Relaxed structures from a DFT study of the etch step (*N)2(*NH)Si(NH2) + FNO(g) → (*N)2(*NH)SiF + NH2(NO)(g) (FNO replacing NH2) on β-Si3N4(0001) with 6.0 NH2 and 6.0 NH per nm²

They can include metastable forms and reference structures, such as a clean host or a free molecule. Learned potentials proposed many of the starting structures, and made any amorphous part.

A slab (1 F, 45 H, 70 N, 1 O and 45 Si atoms), relaxed in r2SCAN+rVV10 with the first 60 atoms held:
162
Lattice="13.1581 0 0 -6.5791 11.3953 0 0 0 25" pbc="T T F"
H 10.907 0.976 6
H 6.859 1.361 6
H 1.971 1.461 6
H 4.328 4.775 6
H 0.28 5.159 6
H 8.55 5.26 6
H -2.251 8.573 6
H 6.859 8.958 6
H 1.971 9.058 6
H 4.546 1.866 6.36
H -0.657 2.727 6.36
H 9.269 3.005 6.359
H -2.033 5.664 6.36
H 5.922 6.525 6.36
H 2.689 6.803 6.359
H 4.546 9.463 6.36
H -0.657 10.323 6.36
H -3.89 10.602 6.359
N 8.772 0 7.197
Si 10.487 0.212 7.197
Si 7.731 1.379 7.197
Si 1.52 2.207 7.197
N -0.203 2.392 7.197
N 4.609 2.426 7.197
N 8.752 2.779 7.197
N 2.193 3.798 7.197
Si 3.908 4.011 7.197
Si 1.152 5.177 7.197
Si 8.099 6.006 7.197
N -1.97 6.225 7.197
N 6.376 6.191 7.197
N 2.173 6.577 7.197
N -4.386 7.597 7.197
Si -2.672 7.809 7.197
Si 7.731 8.975 7.197
Si 1.52 9.804 7.197
N -0.203 9.989 7.197
N 4.609 10.023 7.197
N -4.406 10.375 7.197
N 4.386 0 8.649
N 10.985 1.02 8.649
N 1.97 1.372 8.649
N 6.783 1.406 8.649
Si 5.059 1.591 8.649
Si -1.152 2.42 8.649
Si 9.251 3.586 8.649
N -2.193 3.799 8.649
N 4.406 4.818 8.649
N 0.203 5.205 8.649
N 8.549 5.171 8.649
Si -1.52 5.389 8.649
Si 5.427 6.218 8.649
Si 2.672 7.384 8.649
N 4.386 7.597 8.649
N -2.173 8.617 8.649
N 1.97 8.969 8.649
N 6.782 9.003 8.649
Si 5.059 9.188 8.649
Si -1.152 10.017 8.649
Si -3.908 11.183 8.649
N 8.771 0 10.13
Si 10.492 0.2 10.101
Si 7.737 1.39 10.103
Si 1.508 2.207 10.104
N -0.218 2.393 10.093
N 4.617 2.412 10.095
N 8.759 2.792 10.094
N 2.193 3.799 10.128
Si 3.915 3.998 10.103
Si 1.16 5.188 10.099
Si 8.085 6.007 10.102
N -1.963 6.211 10.094
N 6.361 6.19 10.095
N 2.18 6.591 10.095
N -4.385 7.597 10.13
Si -2.665 7.798 10.102
Si 7.739 8.988 10.102
Si 1.505 9.805 10.102
N -0.219 9.988 10.095
N 4.618 10.01 10.095
N -4.398 10.389 10.095
N 10.988 1.004 11.554
N 1.953 1.377 11.558
N 6.795 1.42 11.557
Si 5.074 1.586 11.559
Si -1.164 2.409 11.551
Si 9.244 3.601 11.556
N 10.963 3.799 11.649
N 4.413 4.8 11.557
N 0.212 5.22 11.554
N 8.532 5.175 11.556
Si -1.508 5.385 11.555
Si 5.418 6.204 11.558
Si 2.672 7.404 11.553
N 4.39 7.597 11.647
N -2.165 8.596 11.558
N 1.954 8.974 11.556
N 6.798 9.016 11.557
Si 5.079 9.184 11.556
Si -1.163 10.005 11.557
Si -3.912 11.199 11.558
N -2.193 11.394 11.649
N -0.155 2.423 12.926
N 4.562 2.45 12.942
N 8.753 2.724 12.938
N -2.015 6.246 12.944
N 6.421 6.212 12.942
N 2.185 6.522 12.934
N -0.155 10.016 12.938
N 4.564 10.049 12.936
N -4.404 10.322 12.939
Si 10.476 0.225 13.015
Si 7.721 1.362 13.022
Si 1.539 2.206 13.027
Si 3.899 4.023 13.022
Si 1.159 5.158 12.998
Si 8.116 6.006 13.02
Si -2.68 7.823 13.022
Si 7.726 8.959 13.021
Si 1.539 9.806 13.02
N 8.773 0.001 13.183
N 2.193 3.799 13.164
N -4.384 7.595 13.183
H 4.142 1.824 13.628
H 9.506 2.686 13.623
H -0.527 3.033 13.646
H -2.461 5.616 13.612
H 2.945 6.465 13.611
H 6.08 6.887 13.627
H 4.147 9.417 13.619
H -3.654 10.289 13.628
H -0.494 10.694 13.62
N 10.934 1.12 14.428
N 6.723 1.288 14.428
N 2.084 1.401 14.449
N 4.314 4.925 14.435
N 8.688 5.173 14.427
N -2.238 8.721 14.428
N 6.724 8.885 14.427
N 2.105 8.974 14.425
N 0.195 5.181 14.456
H -0.493 5.924 14.51
H 1.785 0.446 14.58
H 11.927 1.261 14.557
H 6.046 2.024 14.568
H 8.361 4.227 14.563
H 5.29 5.125 14.598
H 1.806 8.019 14.557
H -1.262 8.939 14.565
H 6.057 9.632 14.562
H 10.509 0.77 15.277
H 7.209 1.061 15.284
H 1.938 1.952 15.289
H 3.856 4.599 15.277
H 0.78 5.14 15.284
H 8.608 5.712 15.279
H -2.679 8.421 15.286
H 7.218 8.675 15.283
H 2.044 9.503 15.283
N -0.631 3.403 15.953
F 0.904 3.443 16.611
O -1.347 3.874 16.68

A slab (1 F, 45 H, 70 N, 1 O and 45 Si atoms), relaxed in r2SCAN+rVV10 with the first 60 atoms held:
162
Lattice="13.1581 0 0 -6.5791 11.3953 0 0 0 25" pbc="T T F"
H 10.907 0.976 6
H 6.859 1.361 6
H 1.971 1.461 6
H 4.328 4.775 6
H 0.28 5.159 6
H 8.55 5.26 6
H -2.251 8.573 6
H 6.859 8.958 6
H 1.971 9.058 6
H 4.546 1.866 6.36
H -0.657 2.727 6.36
H 9.269 3.005 6.359
H -2.033 5.664 6.36
H 5.922 6.525 6.36
H 2.689 6.803 6.359
H 4.546 9.463 6.36
H -0.657 10.323 6.36
H -3.89 10.602 6.359
N 8.772 0 7.197
Si 10.487 0.212 7.197
Si 7.731 1.379 7.197
Si 1.52 2.207 7.197
N -0.203 2.392 7.197
N 4.609 2.426 7.197
N 8.752 2.779 7.197
N 2.193 3.798 7.197
Si 3.908 4.011 7.197
Si 1.152 5.177 7.197
Si 8.099 6.006 7.197
N -1.97 6.225 7.197
N 6.376 6.191 7.197
N 2.173 6.577 7.197
N -4.386 7.597 7.197
Si -2.672 7.809 7.197
Si 7.731 8.975 7.197
Si 1.52 9.804 7.197
N -0.203 9.989 7.197
N 4.609 10.023 7.197
N -4.406 10.375 7.197
N 4.386 0 8.649
N 10.985 1.02 8.649
N 1.97 1.372 8.649
N 6.783 1.406 8.649
Si 5.059 1.591 8.649
Si -1.152 2.42 8.649
Si 9.251 3.586 8.649
N -2.193 3.799 8.649
N 4.406 4.818 8.649
N 0.203 5.205 8.649
N 8.549 5.171 8.649
Si -1.52 5.389 8.649
Si 5.427 6.218 8.649
Si 2.672 7.384 8.649
N 4.386 7.597 8.649
N -2.173 8.617 8.649
N 1.97 8.969 8.649
N 6.782 9.003 8.649
Si 5.059 9.188 8.649
Si -1.152 10.017 8.649
Si -3.908 11.183 8.649
N 8.773 -0.001 10.125
Si 10.493 0.2 10.102
Si 7.742 1.388 10.098
Si 1.505 2.208 10.1
N -0.22 2.389 10.098
N 4.615 2.415 10.093
N 8.759 2.793 10.094
N 2.191 3.796 10.128
Si 3.91 4.002 10.101
Si 1.157 5.189 10.107
Si 8.084 6.006 10.102
N -1.96 6.209 10.097
N 6.359 6.19 10.096
N 2.181 6.589 10.092
N -4.387 7.597 10.131
Si -2.665 7.794 10.101
Si 7.738 8.988 10.103
Si 1.507 9.805 10.1
N -0.219 9.988 10.094
N 4.619 10.011 10.095
N -4.397 10.389 10.095
N 6.796 1.408 11.549
Si 5.08 1.588 11.545
N 10.981 1.003 11.557
N 1.951 1.375 11.558
Si -1.168 2.404 11.558
Si 9.244 3.603 11.556
N 4.402 4.805 11.555
N 0.221 5.214 11.564
N 8.53 5.176 11.556
Si -1.496 5.382 11.561
Si 5.412 6.206 11.558
Si 2.668 7.401 11.551
N 4.388 7.601 11.649
N -2.171 8.599 11.555
N 1.954 8.975 11.552
N 6.796 9.026 11.56
Si 5.074 9.188 11.559
Si -1.162 10.002 11.553
Si -3.908 11.199 11.554
N 4.389 0.002 11.652
N 10.964 3.796 11.655
N -0.16 2.392 12.941
N 4.586 2.476 12.92
N 8.741 2.729 12.936
N -2.019 6.248 12.939
N 6.419 6.212 12.941
N 2.165 6.531 12.925
N -0.16 10.009 12.937
N 4.564 10.056 12.942
N -4.38 10.315 12.947
Si 10.471 0.231 13.026
Si 7.723 1.359 13.01
Si 1.532 2.225 13.012
Si 3.892 4.037 13.025
Si 8.114 6.006 13.021
Si -2.682 7.816 13.014
Si 7.723 8.96 13.022
Si 1.536 9.797 13.019
Si 1.14 5.171 13.051
N 2.191 3.798 13.177
N 8.77 7.598 13.183
N 2.184 11.389 13.177
H 9.502 2.67 13.613
H -2.438 5.616 13.621
H 2.881 6.548 13.646
H 6.072 6.877 13.63
H 4.156 9.421 13.627
H -3.576 10.176 13.564
H -0.511 10.668 13.628
H 4.426 1.848 13.696
H -0.543 2.959 13.69
H 2.022 0.351 14.367
N 10.853 1.142 14.43
N 6.727 1.315 14.436
N 4.325 4.893 14.448
N 8.684 5.18 14.426
N -2.247 8.731 14.421
N 6.725 8.905 14.43
N 2.088 8.969 14.431
N 1.971 1.361 14.468
N 0.263 5.212 14.509
H 6.222 2.165 14.648
H 8.391 4.224 14.565
H -0.538 5.814 14.602
H 1.736 8.038 14.605
H -1.26 8.904 14.558
H 6.058 9.653 14.56
H 11.78 1.452 14.672
H 5.281 5.132 14.652
H 2.737 1.728 15.012
H 0.243 4.427 15.145
H 10.314 0.932 15.257
H 7.236 1.006 15.254
H 3.747 4.782 15.266
H 8.642 5.712 15.283
H -2.672 8.387 15.272
H 7.218 8.697 15.286
H 2.082 9.526 15.273
F -0.249 2.695 16.016
O 0.113 0.486 16.545
N 0.749 1.413 16.463

A slab (1 F, 45 H, 70 N, 1 O and 45 Si atoms), relaxed in r2SCAN+rVV10 with the first 60 atoms held:
162
Lattice="13.1581 0 0 -6.5791 11.3953 0 0 0 25" pbc="T T F"
H 10.907 0.976 6
H 6.859 1.361 6
H 1.971 1.461 6
H 4.328 4.775 6
H 0.28 5.159 6
H 8.55 5.26 6
H -2.251 8.573 6
H 6.859 8.958 6
H 1.971 9.058 6
H 4.546 1.866 6.36
H -0.657 2.727 6.36
H 9.269 3.005 6.359
H -2.033 5.664 6.36
H 5.922 6.525 6.36
H 2.689 6.803 6.359
H 4.546 9.463 6.36
H -0.657 10.323 6.36
H -3.89 10.602 6.359
N 8.772 0 7.197
Si 10.487 0.212 7.197
Si 7.731 1.379 7.197
Si 1.52 2.207 7.197
N -0.203 2.392 7.197
N 4.609 2.426 7.197
N 8.752 2.779 7.197
N 2.193 3.798 7.197
Si 3.908 4.011 7.197
Si 1.152 5.177 7.197
Si 8.099 6.006 7.197
N -1.97 6.225 7.197
N 6.376 6.191 7.197
N 2.173 6.577 7.197
N -4.386 7.597 7.197
Si -2.672 7.809 7.197
Si 7.731 8.975 7.197
Si 1.52 9.804 7.197
N -0.203 9.989 7.197
N 4.609 10.023 7.197
N -4.406 10.375 7.197
N 4.386 0 8.649
N 10.985 1.02 8.649
N 1.97 1.372 8.649
N 6.783 1.406 8.649
Si 5.059 1.591 8.649
Si -1.152 2.42 8.649
Si 9.251 3.586 8.649
N -2.193 3.799 8.649
N 4.406 4.818 8.649
N 0.203 5.205 8.649
N 8.549 5.171 8.649
Si -1.52 5.389 8.649
Si 5.427 6.218 8.649
Si 2.672 7.384 8.649
N 4.386 7.597 8.649
N -2.173 8.617 8.649
N 1.97 8.969 8.649
N 6.782 9.003 8.649
Si 5.059 9.188 8.649
Si -1.152 10.017 8.649
Si -3.908 11.183 8.649
N 8.773 0 10.124
Si 10.493 0.2 10.102
Si 7.741 1.389 10.098
Si 1.505 2.208 10.099
N -0.221 2.388 10.099
N 4.615 2.415 10.093
N 8.758 2.793 10.094
N 2.191 3.797 10.128
Si 3.91 4.002 10.101
Si 1.157 5.189 10.108
Si 8.083 6.006 10.102
N -1.96 6.209 10.097
N 6.359 6.19 10.096
N 2.181 6.59 10.092
N -4.387 7.597 10.13
Si -2.665 7.794 10.1
Si 7.738 8.987 10.102
Si 1.507 9.806 10.1
N -0.219 9.988 10.094
N 4.619 10.011 10.095
N -4.396 10.389 10.095
N 6.796 1.409 11.549
Si 5.08 1.588 11.546
N 10.979 1.003 11.557
N 1.953 1.374 11.556
Si -1.169 2.403 11.559
Si 9.244 3.603 11.556
N 4.402 4.805 11.555
N 0.22 5.214 11.564
N 8.53 5.177 11.557
Si -1.496 5.381 11.561
Si 5.412 6.207 11.559
Si 2.668 7.402 11.551
N 4.388 7.601 11.649
N -2.171 8.599 11.555
N 1.955 8.976 11.552
N 6.797 9.027 11.56
Si 5.075 9.189 11.559
Si -1.161 10.002 11.553
Si -3.906 11.198 11.553
N 4.39 0.001 11.652
N 10.964 3.796 11.655
N -0.159 2.387 12.94
N 4.583 2.475 12.92
N 8.74 2.729 12.936
N -2.019 6.247 12.94
N 6.418 6.213 12.941
N 2.165 6.532 12.924
N -0.159 10.008 12.937
N 4.565 10.057 12.941
N -4.377 10.316 12.948
Si 10.47 0.231 13.026
Si 7.722 1.36 13.011
Si 1.531 2.227 13.005
Si 3.891 4.037 13.026
Si 8.113 6.008 13.021
Si -2.682 7.815 13.014
Si 7.723 8.963 13.022
Si 1.536 9.798 13.019
Si 1.139 5.174 13.052
N 2.19 3.799 13.176
N -4.388 7.599 13.181
N 2.183 11.39 13.176
H 9.501 2.674 13.614
H -2.439 5.616 13.621
H 2.878 6.555 13.648
H 6.072 6.879 13.63
H 4.166 9.422 13.631
H -3.57 10.165 13.559
H -0.511 10.668 13.628
H 4.42 1.85 13.698
H -0.551 2.917 13.711
H 2.105 0.357 14.353
N 10.853 1.14 14.433
N 6.725 1.314 14.435
N 4.325 4.888 14.45
N 8.684 5.182 14.426
N -2.247 8.732 14.42
N 6.725 8.905 14.431
N 2.087 8.969 14.431
N 1.984 1.36 14.46
N 0.271 5.224 14.515
H 8.39 4.227 14.567
H -0.534 5.823 14.6
H 1.731 8.04 14.608
H -1.261 8.905 14.557
H 6.073 9.664 14.57
H 11.791 1.4 14.691
H 6.221 2.162 14.653
H 5.279 5.135 14.655
H 2.675 1.784 15.062
H 0.23 4.425 15.135
H 10.297 0.939 15.25
H 7.23 0.996 15.253
H 3.736 4.802 15.263
H 8.647 5.715 15.283
H -2.674 8.39 15.271
H 7.221 8.684 15.283
H 2.085 9.528 15.273
F -0.138 2.695 15.999
N 0.487 1.113 16.141
O 1.082 1.053 17.097

A slab (1 F, 45 H, 70 N, 1 O and 45 Si atoms), relaxed in r2SCAN+rVV10 with the first 60 atoms held:
162
Lattice="13.1581 0 0 -6.5791 11.3953 0 0 0 25" pbc="T T F"
H 10.907 0.976 6
H 6.859 1.361 6
H 1.971 1.461 6
H 4.328 4.775 6
H 0.28 5.159 6
H 8.55 5.26 6
H -2.251 8.573 6
H 6.859 8.958 6
H 1.971 9.058 6
H 4.546 1.866 6.36
H -0.657 2.727 6.36
H 9.269 3.005 6.359
H -2.033 5.664 6.36
H 5.922 6.525 6.36
H 2.689 6.803 6.359
H 4.546 9.463 6.36
H -0.657 10.323 6.36
H -3.89 10.602 6.359
N 8.772 0 7.197
Si 10.487 0.212 7.197
Si 7.731 1.379 7.197
Si 1.52 2.207 7.197
N -0.203 2.392 7.197
N 4.609 2.426 7.197
N 8.752 2.779 7.197
N 2.193 3.798 7.197
Si 3.908 4.011 7.197
Si 1.152 5.177 7.197
Si 8.099 6.006 7.197
N -1.97 6.225 7.197
N 6.376 6.191 7.197
N 2.173 6.577 7.197
N -4.386 7.597 7.197
Si -2.672 7.809 7.197
Si 7.731 8.975 7.197
Si 1.52 9.804 7.197
N -0.203 9.989 7.197
N 4.609 10.023 7.197
N -4.406 10.375 7.197
N 4.386 0 8.649
N 10.985 1.02 8.649
N 1.97 1.372 8.649
N 6.783 1.406 8.649
Si 5.059 1.591 8.649
Si -1.152 2.42 8.649
Si 9.251 3.586 8.649
N -2.193 3.799 8.649
N 4.406 4.818 8.649
N 0.203 5.205 8.649
N 8.549 5.171 8.649
Si -1.52 5.389 8.649
Si 5.427 6.218 8.649
Si 2.672 7.384 8.649
N 4.386 7.597 8.649
N -2.173 8.617 8.649
N 1.97 8.969 8.649
N 6.782 9.003 8.649
Si 5.059 9.188 8.649
Si -1.152 10.017 8.649
Si -3.908 11.183 8.649
Si 10.494 0.199 10.101
Si 7.741 1.389 10.1
Si 1.505 2.209 10.098
N -0.22 2.39 10.096
N 4.616 2.414 10.095
N 8.759 2.793 10.095
N 2.192 3.798 10.122
Si 3.911 4.002 10.102
Si 1.158 5.189 10.102
Si 8.084 6.006 10.103
N -1.963 6.211 10.095
N 6.359 6.191 10.096
N 2.181 6.591 10.094
N -4.387 7.597 10.13
Si -2.666 7.796 10.101
Si 7.737 8.987 10.103
Si 1.507 9.804 10.102
N -0.219 9.988 10.095
N 4.619 10.01 10.095
N -4.397 10.388 10.096
N 2.195 11.394 10.128
Si 5.081 1.586 11.548
N 10.986 1.003 11.557
N 1.951 1.373 11.552
N 6.798 1.411 11.553
Si -1.167 2.408 11.556
Si 9.246 3.605 11.557
N 4.407 4.803 11.555
N 0.216 5.217 11.554
N 8.531 5.177 11.558
Si -1.501 5.386 11.558
Si 5.415 6.204 11.559
Si 2.667 7.399 11.557
N -2.172 8.601 11.556
N 1.953 8.973 11.556
N 6.796 9.022 11.56
Si 5.075 9.184 11.558
Si -1.162 10.003 11.555
Si -3.91 11.198 11.557
N 4.388 0.001 11.654
N -2.193 3.799 11.65
N 4.387 7.597 11.65
N -0.161 2.409 12.939
N 4.584 2.469 12.926
N 8.749 2.728 12.937
N 6.417 6.206 12.944
N -2.008 6.254 12.94
N 2.167 6.528 12.938
N -0.158 10.013 12.938
N 4.56 10.05 12.938
N -4.395 10.325 12.95
Si 10.473 0.227 13.02
Si 7.725 1.363 13.016
Si 1.532 2.23 12.998
Si 3.895 4.034 13.024
Si 1.14 5.164 13.024
Si 8.114 6.006 13.024
Si -2.682 7.819 13.018
Si 7.721 8.961 13.024
Si 1.537 9.801 13.021
N 2.194 3.8 13.14
N -4.388 7.599 13.182
N 2.188 11.393 13.184
H 9.501 2.687 13.624
H -0.49 3.089 13.626
H -2.397 5.622 13.638
H 2.913 6.49 13.632
H 6.067 6.864 13.638
H 4.147 9.417 13.622
H -3.608 10.219 13.592
H -0.508 10.676 13.627
H 4.384 1.837 13.69
N 10.909 1.133 14.425
N 6.731 1.314 14.439
N 0.172 5.062 14.441
N 8.682 5.181 14.431
N -2.249 8.734 14.423
N 6.724 8.901 14.433
N 2.097 8.974 14.43
H 1.879 0.392 14.495
N 1.946 1.403 14.478
H 11.887 1.356 14.546
N 4.288 4.894 14.46
H 6.192 2.145 14.641
H 8.371 4.232 14.576
H -0.465 5.816 14.648
H 1.788 8.025 14.578
H -1.264 8.915 14.563
H 6.053 9.643 14.569
H 5.249 5.098 14.681
H 2.679 1.776 15.063
H 10.489 0.811 15.286
H 7.24 1.021 15.262
H 3.742 4.629 15.271
H 0.682 4.744 15.259
H 8.632 5.721 15.284
H -2.684 8.407 15.276
H 7.212 8.682 15.29
H 2.06 9.514 15.283
N 0.63 2.317 16.156
F 1.888 3.443 16.423
O 0.603 1.607 17.03

A slab (1 F, 43 H, 68 N and 45 Si atoms), relaxed in r2SCAN+rVV10 with the first 60 atoms held:
157
Lattice="13.1581 0 0 -6.5791 11.3953 0 0 0 25" pbc="T T F"
H 10.907 0.976 6
H 6.859 1.361 6
H 1.971 1.461 6
H 4.328 4.775 6
H 0.28 5.159 6
H 8.55 5.26 6
H -2.251 8.573 6
H 6.859 8.958 6
H 1.971 9.058 6
H 4.546 1.866 6.36
H -0.657 2.727 6.36
H 9.269 3.005 6.359
H -2.033 5.664 6.36
H 5.922 6.525 6.36
H 2.689 6.803 6.359
H 4.546 9.463 6.36
H -0.657 10.323 6.36
H -3.89 10.602 6.359
N 8.772 0 7.197
Si 10.487 0.212 7.197
Si 7.731 1.379 7.197
Si 1.52 2.207 7.197
N -0.203 2.392 7.197
N 4.609 2.426 7.197
N 8.752 2.779 7.197
N 2.193 3.798 7.197
Si 3.908 4.011 7.197
Si 1.152 5.177 7.197
Si 8.099 6.006 7.197
N -1.97 6.225 7.197
N 6.376 6.191 7.197
N 2.173 6.577 7.197
N -4.386 7.597 7.197
Si -2.672 7.809 7.197
Si 7.731 8.975 7.197
Si 1.52 9.804 7.197
N -0.203 9.989 7.197
N 4.609 10.023 7.197
N -4.406 10.375 7.197
N 4.386 0 8.649
N 10.985 1.02 8.649
N 1.97 1.372 8.649
N 6.783 1.406 8.649
Si 5.059 1.591 8.649
Si -1.152 2.42 8.649
Si 9.251 3.586 8.649
N -2.193 3.799 8.649
N 4.406 4.818 8.649
N 0.203 5.205 8.649
N 8.549 5.171 8.649
Si -1.52 5.389 8.649
Si 5.427 6.218 8.649
Si 2.672 7.384 8.649
N 4.386 7.597 8.649
N -2.173 8.617 8.649
N 1.97 8.969 8.649
N 6.782 9.003 8.649
Si 5.059 9.188 8.649
Si -1.152 10.017 8.649
Si -3.908 11.183 8.649
N 8.772 0.001 10.131
Si 10.494 0.2 10.103
Si 7.739 1.391 10.102
Si 1.508 2.215 10.089
N -0.218 2.391 10.098
N 4.617 2.414 10.096
N 8.762 2.793 10.096
N 2.193 3.804 10.124
Si 3.914 4.001 10.102
Si 1.158 5.193 10.101
Si 8.085 6.005 10.102
N -1.962 6.21 10.095
N 6.36 6.186 10.095
N 2.18 6.593 10.096
N -4.386 7.595 10.128
Si -2.666 7.797 10.103
Si 7.737 8.983 10.102
Si 1.505 9.805 10.102
N -0.22 9.99 10.096
N 4.617 10.009 10.095
N -4.401 10.388 10.095
N 1.971 1.389 11.536
N 10.991 1.001 11.559
N 6.794 1.419 11.557
Si 5.074 1.583 11.554
Si -1.161 2.402 11.563
Si 9.25 3.602 11.558
N 4.41 4.799 11.558
N 0.215 5.217 11.556
N 8.535 5.175 11.557
Si -1.505 5.388 11.559
Si 5.417 6.206 11.558
Si 2.667 7.403 11.557
N 4.385 7.595 11.649
N -2.173 8.602 11.555
N 1.952 8.975 11.557
N 6.793 9.004 11.552
Si 5.076 9.182 11.556
Si -1.167 10.004 11.558
Si -3.916 11.196 11.556
N 4.383 0 11.652
N -2.187 3.796 11.658
N 4.557 2.454 12.935
N 8.754 2.725 12.938
N 6.421 6.214 12.942
N -2.017 6.26 12.936
N 2.17 6.528 12.94
N -0.158 10.013 12.937
N 4.563 10.048 12.936
N -4.443 10.344 12.93
Si 10.476 0.223 13.022
Si 7.725 1.363 13.018
Si 1.541 2.231 12.967
N -0.148 2.399 12.953
Si 3.896 4.029 13.023
Si 1.14 5.169 13.019
Si 8.119 6.012 13.019
Si -2.686 7.835 13.024
Si 7.717 8.968 13.022
Si 1.536 9.805 13.021
N 8.77 -0.001 13.184
N 2.191 3.803 13.168
N -4.39 7.604 13.179
H 9.509 2.68 13.622
H -0.479 3.09 13.627
H -2.427 5.629 13.624
H 2.921 6.49 13.628
H 6.087 6.9 13.618
H 4.168 9.414 13.628
H -0.516 10.661 13.635
H 4.286 1.824 13.682
H -3.812 10.456 13.716
F 2.028 1.408 14.258
N 10.914 1.124 14.43
N 6.729 1.31 14.435
N 4.329 4.919 14.435
N 0.142 5.077 14.424
N 8.684 5.181 14.426
N -2.238 8.718 14.438
N 6.717 8.882 14.431
N 2.094 8.976 14.431
H 11.895 1.305 14.582
H 6.141 2.111 14.614
H 8.376 4.228 14.559
H 5.304 5.146 14.569
H -0.525 5.818 14.584
H 1.776 8.028 14.575
H -1.255 8.886 14.597
H 6.088 9.658 14.583
H 10.463 0.814 15.28
H 7.231 1.043 15.271
H 3.892 4.603 15.289
H 0.621 4.809 15.272
H 8.621 5.714 15.281
H -2.704 8.422 15.284
H 7.232 8.67 15.275
H 2.05 9.516 15.283

A molecule (2 H, 2 N and 1 O atoms), relaxed in r2SCAN+rVV10:
5
pbc="F F F"
N -0.086 -0.35 0.332
H 0.894 -0.428 0.588
H -0.811 -0.904 0.751
N -0.456 0.52 -0.599
O 0.459 1.163 -1.072
